Relaxed structures: I4/mmm Mn2Au(001) on Pnma NiGe(001)

5 cells of Mn2Au(001) on 3 of NiGe(001), with [010] along [010]; the film is strained by +3.6% and −3.5% in the plane and +0.0% along its normal. The learned potential PET-MAD placed the film on the substrate, for up to three pairs of terminations. DFT then relaxed up to 6 Å on each side of the interface, with the rest of the substrate held and the rest of the film rigid, and the same atoms of each slab alone.

The interface (15 Au, 24 Ge, 30 Mn and 24 Ni atoms), relaxed in r2SCAN+rVV10:
93
Lattice="3.4257 0 0 0 15.9456 0 0 0 38.4" pbc="T T F"
Ge 0.861 1.619 7.666
Ge 0.861 6.934 7.666
Ge 0.861 12.249 7.666
Ni 2.572 0.124 8.216
Ni 2.572 5.44 8.216
Ni 2.572 10.755 8.216
Ni 2.572 2.711 8.796
Ni 2.572 8.026 8.796
Ni 2.572 13.341 8.796
Ge 0.86 4.287 9.318
Ge 0.86 9.603 9.318
Ge 0.86 14.918 9.318
Ge 2.572 1.052 10.424
Ge 2.572 6.367 10.424
Ge 2.572 11.682 10.424
Ni 0.858 2.647 10.995
Ni 0.858 7.962 10.995
Ni 0.858 13.277 10.995
Ni 0.859 5.281 11.643
Ni 0.859 10.596 11.643
Ni 0.859 15.911 11.643
Ge 2.57 3.677 12.277
Ge 2.57 8.993 12.277
Ge 2.57 14.308 12.277
Ge 0.858 1.643 13.255
Ge 0.858 6.945 13.283
Ge 0.858 12.246 13.265
Ni 2.571 0.028 13.852
Ni 2.571 5.335 13.901
Ni 2.571 10.643 13.897
Ni 2.571 2.691 14.533
Ni 2.571 13.284 14.524
Ni 2.571 7.961 14.587
Ge 0.858 14.858 15.093
Ge 0.858 4.285 15.185
Ge 0.858 9.585 15.168
Ge 2.57 1.01 16.125
Ge 2.57 11.717 16.247
Ge 2.571 6.318 16.283
Ni 0.857 2.545 16.774
Ni 0.858 7.932 16.84
Ni 0.857 13.29 16.872
Ni 0.858 15.852 17.229
Ni 0.858 10.57 17.346
Ni 0.858 5.149 17.434
Ge 2.57 3.435 18.114
Ge 2.57 8.973 18.217
Ge 2.57 14.58 18.178
Mn 0.857 7.019 19.333
Mn 0.856 1.052 19.352
Mn 0.857 13.218 19.48
Mn 0.857 4.219 19.724
Mn 0.857 10.424 19.702
Mn 2.569 15.145 20.798
Mn 2.569 2.496 20.884
Mn 2.569 5.628 20.937
Mn 2.569 8.746 20.9
Mn 2.569 11.904 20.963
Au 0.856 0.809 22.238
Au 0.856 7.184 22.326
Au 0.856 13.565 22.295
Au 0.856 4.002 22.402
Au 0.856 10.331 22.396
Mn 2.569 2.372 23.746
Mn 2.569 15.162 23.715
Mn 2.569 5.597 23.779
Mn 2.569 8.75 23.774
Mn 2.569 11.971 23.763
Mn 0.856 0.798 25.125
Mn 0.856 3.987 25.125
Mn 0.856 7.176 25.125
Mn 0.856 10.365 25.125
Mn 0.856 13.554 25.125
Au 2.569 2.392 26.55
Au 2.569 5.581 26.55
Au 2.569 8.771 26.55
Au 2.569 11.96 26.55
Au 2.569 15.149 26.55
Mn 0.856 0.798 27.976
Mn 0.856 3.987 27.976
Mn 0.856 7.176 27.976
Mn 0.856 10.365 27.976
Mn 0.856 13.554 27.976
Mn 2.569 2.392 29.35
Mn 2.569 5.581 29.35
Mn 2.569 8.771 29.35
Mn 2.569 11.96 29.35
Mn 2.569 15.149 29.35
Au 0.856 0.798 30.775
Au 0.856 3.987 30.775
Au 0.856 7.176 30.775
Au 0.856 10.365 30.775
Au 0.856 13.554 30.775

The strained slab of I4/mmm Mn2Au(001) alone (15 Au and 30 Mn atoms), relaxed in r2SCAN+rVV10:
45
Lattice="3.4257 0 0 0 15.9456 0 0 0 25.6" pbc="T T F"
Mn 0.856 0.774 7.174
Mn 0.856 3.963 7.174
Mn 0.856 7.152 7.174
Mn 0.856 10.341 7.174
Mn 0.856 13.531 7.174
Mn 2.568 2.369 8.51
Mn 2.568 5.558 8.51
Mn 2.568 8.747 8.51
Mn 2.568 11.936 8.51
Mn 2.568 15.125 8.51
Au 0.856 0.774 9.983
Au 0.856 3.963 9.983
Au 0.856 7.152 9.983
Au 0.856 10.341 9.983
Au 0.856 13.531 9.983
Mn 2.568 2.369 11.401
Mn 2.568 5.558 11.401
Mn 2.568 8.747 11.401
Mn 2.568 11.936 11.401
Mn 2.568 15.125 11.401
Mn 0.856 0.774 12.774
Mn 0.856 3.963 12.774
Mn 0.856 7.152 12.774
Mn 0.856 10.341 12.774
Mn 0.856 13.531 12.774
Au 2.568 2.369 14.2
Au 2.568 5.558 14.2
Au 2.568 8.747 14.2
Au 2.568 11.936 14.2
Au 2.568 15.125 14.2
Mn 0.856 0.774 15.625
Mn 0.856 3.963 15.625
Mn 0.856 7.152 15.625
Mn 0.856 10.341 15.625
Mn 0.856 13.531 15.625
Mn 2.568 2.369 16.999
Mn 2.568 5.558 16.999
Mn 2.568 8.747 16.999
Mn 2.568 11.936 16.999
Mn 2.568 15.125 16.999
Au 0.856 0.774 18.425
Au 0.856 3.963 18.425
Au 0.856 7.152 18.425
Au 0.856 10.341 18.425
Au 0.856 13.531 18.425
